Relaxed structures: P4/mbm V3B2(100) on P-62m Pd2Si(10-10)

4 cells of V3B2(100) on 3 of Pd2Si(10-10), with [01-1] along [1-210]; the film is strained by +3.6% and −4.5% in the plane and +0.4% along its normal. The learned potential PET-MAD placed the film on the substrate, for up to three pairs of terminations. DFT then relaxed up to 6 Å on each side of the interface, with the rest of the substrate held and the rest of the film rigid, and the same atoms of each slab alone.

The strained slab of P4/mbm V3B2(100) alone (32 B and 48 V atoms), relaxed in r2SCAN+rVV10:
80
Lattice="0 6.4656 0 -10.4752 0 0 0 0 24" pbc="T T F"
V -3.157 3.087 6.747
V -5.768 4.72 6.748
V -8.38 6.309 6.746
V -0.493 1.49 6.753
B -4.032 1.233 7.435
B -6.644 2.854 7.432
B -9.272 4.466 7.432
B -1.413 6.09 7.43
V -6.098 0.652 7.705
V -8.717 2.268 7.704
V -0.864 3.883 7.702
V -3.479 5.497 7.706
V -2.175 1.466 8.514
V -4.796 3.084 8.521
V -7.414 4.7 8.517
V -10.035 6.318 8.515
B -7.956 0.436 8.875
B -0.097 2.054 8.88
B -2.718 3.669 8.875
B -5.337 5.287 8.878
V -6.954 2.297 9.549
V -1.718 5.53 9.548
V -4.335 0.682 9.55
V -9.573 3.915 9.55
B -0.699 0.978 10.177
B -3.318 2.594 10.177
B -5.937 4.211 10.178
B -8.556 5.827 10.178
V -9.095 1.569 10.547
V -1.238 3.186 10.546
V -3.857 4.802 10.547
V -6.477 6.418 10.547
V -2.54 0.763 11.385
V -5.159 2.379 11.385
V -7.778 3.995 11.385
V -10.397 5.612 11.385
B -4.625 0.165 11.755
B -7.244 1.782 11.755
B -9.863 3.398 11.754
B -2.006 5.015 11.754
V -0.4 1.513 12.393
V -3.019 3.13 12.393
V -5.638 4.746 12.393
V -8.256 6.362 12.393
B -4.028 1.242 13.021
B -6.647 2.858 13.021
B -9.266 4.475 13.021
B -1.409 6.091 13.021
V -6.119 0.637 13.393
V -8.738 2.253 13.393
V -0.881 3.869 13.393
V -3.5 5.486 13.393
V -2.177 1.463 14.218
V -4.796 3.08 14.218
V -7.415 4.696 14.218
V -10.034 6.312 14.218
B -7.954 0.436 14.649
B -0.097 2.053 14.649
B -2.716 3.669 14.649
B -5.335 5.285 14.649
V -4.324 0.704 15.192
V -6.942 2.32 15.192
V -9.561 3.937 15.192
V -1.705 5.553 15.192
B -0.708 0.94 15.884
B -3.327 2.556 15.884
B -5.946 4.173 15.884
B -8.565 5.789 15.884
V -9.112 1.549 16.292
V -1.255 3.165 16.292
V -3.874 4.782 16.292
V -6.493 6.398 16.292
V -2.561 0.681 17.035
V -5.179 2.297 17.035
V -7.798 3.914 17.035
V -10.417 5.53 17.035
B -4.576 0.236 17.236
B -7.195 1.853 17.236
B -9.814 3.469 17.236
B -1.957 5.086 17.236

The interface (32 B, 54 Pd, 27 Si and 48 V atoms), relaxed in r2SCAN+rVV10:
161
Lattice="0 6.4656 0 -10.4752 0 0 0 0 40.32" pbc="T T F"
Pd -8.729 1.715 6.682
Pd -5.238 1.715 6.682
Pd -1.746 1.715 6.682
Si -10.474 3.35 6.744
Si -6.982 3.35 6.744
Si -3.49 3.35 6.744
Pd -10.473 5.903 7.007
Pd -6.982 5.903 7.007
Pd -3.49 5.903 7.007
Pd -8.729 4.128 8.183
Pd -5.237 4.128 8.183
Pd -1.746 4.128 8.183
Si -8.727 0.089 8.518
Si -5.236 0.089 8.518
Si -1.744 0.089 8.518
Pd -6.984 2.016 8.931
Pd -3.492 2.016 8.931
Pd 0 2.016 8.931
Pd -6.983 5.158 10.112
Pd -3.491 5.158 10.112
Pd 0 5.158 10.112
Si -8.726 3.237 10.432
Si -5.234 3.237 10.432
Si -1.742 3.237 10.432
Pd -8.73 0.843 10.788
Pd -5.238 0.843 10.788
Pd -1.746 0.843 10.788
Si -6.984 0 12.278
Si -3.492 0 12.278
Si 0 0 12.278
Pd -6.984 2.544 12.278
Pd -3.492 2.544 12.278
Pd 0 2.544 12.278
Pd -8.729 4.753 12.278
Pd -5.238 4.753 12.278
Pd -1.746 4.753 12.278
Pd -8.729 0.856 13.761
Pd -5.238 0.856 13.761
Pd -1.746 0.856 13.761
Si -8.729 3.233 14.145
Si -5.238 3.233 14.145
Si -1.746 3.233 14.145
Pd -6.984 5.194 14.481
Pd -3.492 5.194 14.481
Pd 0 5.194 14.481
Pd -6.984 1.961 15.674
Pd -3.492 1.961 15.674
Pd 0 1.961 15.674
Si -8.729 0 16.011
Si -5.238 0 16.011
Si -1.746 0 16.011
Pd -8.729 4.089 16.394
Pd -5.238 4.089 16.394
Pd -1.746 4.089 16.394
Pd -5.296 1.511 17.8
Pd -8.705 1.557 17.827
Pd -3.463 5.794 17.839
Pd -1.702 1.552 17.869
Si -3.494 3.228 17.87
Si 0 3.237 17.902
Si -6.965 3.269 17.901
Pd -6.988 5.739 17.93
Pd -0.031 5.757 17.856
Pd -1.766 4.039 19.443
Pd -8.76 4.061 19.423
Pd -5.171 4.071 19.412
Si -8.817 6.401 19.522
Si -1.71 0.078 19.753
Si -5.432 6.45 19.794
Pd -3.638 1.714 19.883
Pd -6.88 1.953 20.037
Pd -10.303 1.829 20.119
Pd -3.498 5.63 21.121
Pd -0.074 5.458 21.326
Si -5.134 2.612 21.558
Pd -6.947 4.5 21.555
Pd -8.275 0.494 21.671
Pd -1.86 1.585 21.843
Si -9.194 3.407 21.768
Si -1.921 3.915 21.847
Pd -5.639 0.317 22.357
V -7.162 2.55 23.343
V -4.536 4.219 23.338
V -9.939 1.036 23.361
V -1.949 5.836 23.416
B -6.622 4.704 23.698
B -3.996 6.329 23.705
B -9.261 3.08 23.757
B -1.437 1.476 23.868
V -10.239 5.008 24.081
V -7.673 0.116 24.176
V -4.888 1.881 24.184
V -2.391 3.372 24.212
B -8.636 1.991 24.911
B -6.019 3.639 24.916
B -3.414 5.247 24.941
B -0.791 0.363 24.979
V -2.903 1.017 25.347
V -0.259 2.653 25.344
V -8.119 4.259 25.289
V -5.513 5.9 25.27
V -9.418 0.213 26.101
V -6.796 1.838 26.105
V -4.181 3.462 26.129
V -1.567 5.055 26.128
B -4.741 1.259 26.471
B -2.114 2.869 26.494
B -9.968 4.496 26.452
B -7.349 6.107 26.456
V -1.095 0.967 27.145
V -8.945 2.592 27.12
V -6.332 4.21 27.119
V -3.726 5.818 27.128
B -7.941 0.704 27.738
B -5.326 2.324 27.745
B -0.079 5.548 27.742
B -2.701 3.939 27.758
V -5.862 0.112 28.115
V -3.244 1.727 28.131
V -0.619 3.342 28.127
V -8.475 4.96 28.115
V -9.788 0.919 28.97
V -7.17 2.535 28.97
V -4.551 4.152 28.97
V -1.932 5.768 28.97
B -1.393 1.509 29.344
B -9.249 3.125 29.344
B -6.63 4.742 29.344
B -4.012 6.358 29.344
V -7.643 0.166 29.951
V -5.024 1.783 29.951
V -2.405 3.399 29.951
V -10.262 5.016 29.951
B -0.8 0.441 30.631
B -8.656 2.058 30.631
B -6.037 3.674 30.631
B -3.418 5.29 30.631
V -2.868 1.024 30.978
V -0.249 2.64 30.978
V -8.105 4.257 30.978
V -5.487 5.873 30.978
V -9.427 0.223 31.783
V -6.808 1.839 31.783
V -4.189 3.456 31.783
V -1.571 5.072 31.783
B -4.698 1.19 32.146
B -2.079 2.807 32.146
B -9.935 4.423 32.146
B -7.317 6.04 32.146
V -1.044 0.967 32.954
V -8.9 2.583 32.954
V -6.281 4.2 32.954
V -3.663 5.816 32.954
B -7.944 0.642 33.337
B -5.326 2.259 33.337
B -2.707 3.875 33.337
B -0.088 5.491 33.337
V -5.909 0.235 33.68
V -3.29 1.852 33.68
V -0.671 3.468 33.68
V -8.528 5.085 33.68

The strained slab of P4/mbm V3B2(100) alone (32 B and 48 V atoms), relaxed in r2SCAN+rVV10:
80
Lattice="0 6.4656 0 -10.4752 0 0 0 0 24" pbc="T T F"
V -9.835 1.054 6.859
V -7.216 2.671 6.859
V -4.597 4.287 6.859
V -1.978 5.904 6.859
B -1.386 1.452 7.206
B -9.242 3.068 7.206
B -6.623 4.684 7.206
B -4.005 6.301 7.206
V -7.609 0.187 7.596
V -4.99 1.804 7.596
V -2.371 3.42 7.596
V -10.228 5.037 7.596
B -0.779 0.396 8.413
B -8.635 2.012 8.413
B -6.016 3.629 8.413
B -3.398 5.245 8.413
V -2.898 1.072 8.745
V -0.279 2.688 8.745
V -8.136 4.305 8.745
V -5.517 5.921 8.745
V -9.423 0.24 9.568
V -6.804 1.857 9.568
V -4.185 3.473 9.568
V -1.567 5.09 9.568
B -4.738 1.288 9.917
B -2.119 2.905 9.917
B -9.976 4.521 9.917
B -7.357 6.138 9.917
V -1.102 1.005 10.579
V -8.959 2.621 10.579
V -6.34 4.238 10.579
V -3.721 5.854 10.579
B -7.946 0.733 11.196
B -5.327 2.349 11.196
B -2.708 3.965 11.196
B -0.09 5.582 11.196
V -5.863 0.136 11.57
V -3.244 1.752 11.57
V -0.625 3.369 11.57
V -8.482 4.985 11.57
V -9.793 0.947 12.422
V -7.174 2.564 12.422
V -4.556 4.18 12.422
V -1.937 5.797 12.422
B -1.398 1.537 12.795
B -9.254 3.154 12.795
B -6.635 4.77 12.795
B -4.016 6.386 12.795
V -7.648 0.195 13.403
V -5.029 1.811 13.403
V -2.41 3.428 13.403
V -10.267 5.044 13.403
B -0.804 0.47 14.083
B -8.661 2.086 14.083
B -6.042 3.702 14.083
B -3.423 5.319 14.083
V -2.873 1.052 14.429
V -0.254 2.669 14.429
V -8.11 4.285 14.429
V -5.492 5.902 14.429
V -9.432 0.252 15.235
V -6.813 1.868 15.235
V -4.194 3.484 15.235
V -1.575 5.101 15.235
B -4.703 1.219 15.598
B -2.084 2.835 15.598
B -9.94 4.452 15.598
B -7.321 6.068 15.598
V -1.049 0.995 16.405
V -8.905 2.612 16.405
V -6.286 4.228 16.405
V -3.667 5.844 16.405
B -7.949 0.67 16.789
B -5.33 2.287 16.789
B -2.712 3.903 16.789
B -0.093 5.52 16.789
V -5.914 0.264 17.132
V -3.295 1.88 17.132
V -0.676 3.497 17.132
V -8.533 5.113 17.132

The interface (32 B, 54 Pd, 27 Si and 48 V atoms), relaxed in r2SCAN+rVV10:
161
Lattice="0 6.4656 0 -10.4752 0 0 0 0 40.32" pbc="T T F"
Pd -6.987 4.78 6.622
Pd -3.495 4.78 6.622
Pd -0.003 4.78 6.622
Si -8.73 3.169 6.882
Si -5.239 3.169 6.882
Si -1.747 3.169 6.882
Pd -8.732 0.768 7.096
Pd -5.24 0.768 7.096
Pd -1.748 0.768 7.096
Pd -6.985 2.493 8.584
Pd -3.493 2.493 8.584
Pd -0.001 2.493 8.584
Si -6.986 6.455 8.564
Si -3.494 6.455 8.564
Si -0.002 6.455 8.564
Pd -8.732 4.771 8.752
Pd -5.24 4.771 8.752
Pd -1.748 4.771 8.752
Pd -8.731 0.859 10.099
Pd -5.239 0.859 10.099
Pd -1.748 0.859 10.099
Si -8.722 3.208 10.523
Si -5.23 3.208 10.523
Si -1.738 3.208 10.523
Pd -6.984 5.247 10.891
Pd -3.492 5.247 10.891
Pd -0.001 5.247 10.891
Pd -6.984 1.961 12.014
Pd -3.492 1.961 12.014
Pd 0 1.961 12.014
Si -8.729 0 12.351
Si -5.238 0 12.351
Si -1.746 0 12.351
Pd -8.729 4.089 12.735
Pd -5.238 4.089 12.735
Pd -1.746 4.089 12.735
Pd -8.729 1.52 14.218
Pd -5.238 1.52 14.218
Pd -1.746 1.52 14.218
Si -6.984 3.233 14.218
Si -3.492 3.233 14.218
Si 0 3.233 14.218
Pd -6.984 5.777 14.218
Pd -3.492 5.777 14.218
Pd 0 5.777 14.218
Pd -8.729 4.089 15.7
Pd -5.238 4.089 15.7
Pd -1.746 4.089 15.7
Si -8.729 0 16.084
Si -5.238 0 16.084
Si -1.746 0 16.084
Pd -6.984 1.961 16.421
Pd -3.492 1.961 16.421
Pd 0 1.961 16.421
Pd -3.43 5.311 17.547
Pd -10.458 5.132 17.667
Pd -7.057 5.103 17.688
Si -5.241 3.263 17.932
Si -8.845 3.257 17.961
Si -1.736 3.288 17.952
Pd -8.791 0.797 18.313
Pd -5.302 0.878 18.292
Pd -1.657 0.909 18.345
Pd -7.152 2.565 19.547
Si -3.479 0.174 19.704
Pd -3.488 2.649 19.67
Pd -5.141 4.872 19.684
Pd -1.674 4.809 19.831
Si -7.066 6.431 19.834
Pd -10.362 2.542 19.855
Si -10.46 0.101 19.959
Pd -8.868 4.858 20.085
Pd -5.338 1.055 21.152
Pd -1.743 1.074 21.331
Si -8.675 2.665 21.581
Pd -6.759 4.271 21.625
Si -2.199 3.432 21.806
Pd -3.447 5.423 21.795
Si -4.715 3.3 22.103
Pd -8.041 0.417 22.243
Pd -0.263 5.353 22.257
V -0.394 2.648 23.095
V -3.511 1.24 23.183
V -5.735 5.953 23.218
V -8.553 4.449 23.268
B -1.703 4.539 23.74
B -9.546 6.38 23.845
B -6.836 1.317 23.878
B -4.274 3.016 24.071
V -1.151 0.478 24.242
V -8.885 2.086 24.277
V -6.314 3.671 24.306
V -3.75 5.272 24.399
V -10.289 4.472 25.005
V -5.063 1.184 25.13
V -2.398 2.816 25.056
V -7.684 6.052 25.059
B -2.978 0.647 25.41
B -0.323 2.263 25.391
B -8.201 3.885 25.423
B -5.608 5.473 25.453
V -9.823 0.381 26.034
V -7.196 1.995 26.049
V -1.953 5.229 25.998
V -4.578 3.609 26.12
B -6.199 0.087 26.72
B -3.551 1.718 26.71
B -0.936 3.335 26.669
B -8.817 4.956 26.689
V -1.474 1.122 27.062
V -9.334 2.739 27.067
V -6.734 4.346 27.097
V -4.102 5.973 27.104
V -8.035 0.309 27.91
V -5.411 1.927 27.917
V -2.782 3.543 27.908
V -0.173 5.163 27.901
B -10.11 0.906 28.266
B -7.494 2.517 28.274
B -4.87 4.141 28.293
B -2.246 5.753 28.263
V -3.266 1.175 28.916
V -0.647 2.792 28.916
V -8.504 4.408 28.916
V -5.885 6.024 28.916
B -6.895 1.446 29.544
B -4.276 3.063 29.544
B -1.657 4.679 29.544
B -9.513 6.296 29.544
V -1.129 0.435 29.916
V -8.985 2.051 29.916
V -6.366 3.668 29.916
V -3.747 5.284 29.916
V -5.043 1.225 30.741
V -2.425 2.841 30.741
V -10.281 4.458 30.741
V -7.662 6.074 30.741
B -2.963 0.635 31.172
B -0.345 2.252 31.172
B -8.201 3.868 31.172
B -5.582 5.485 31.172
V -9.809 0.368 31.715
V -7.19 1.984 31.715
V -4.571 3.601 31.715
V -1.952 5.217 31.715
B -6.193 0.132 32.407
B -3.574 1.748 32.407
B -0.956 3.365 32.407
B -8.812 4.981 32.407
V -1.503 1.139 32.815
V -9.359 2.756 32.815
V -6.74 4.372 32.815
V -4.122 5.989 32.815
V -8.046 0.391 33.558
V -5.427 2.007 33.558
V -2.808 3.624 33.558
V -0.189 5.24 33.558
B -10.061 0.835 33.76
B -7.442 2.452 33.76
B -4.824 4.068 33.76
B -2.205 5.684 33.76
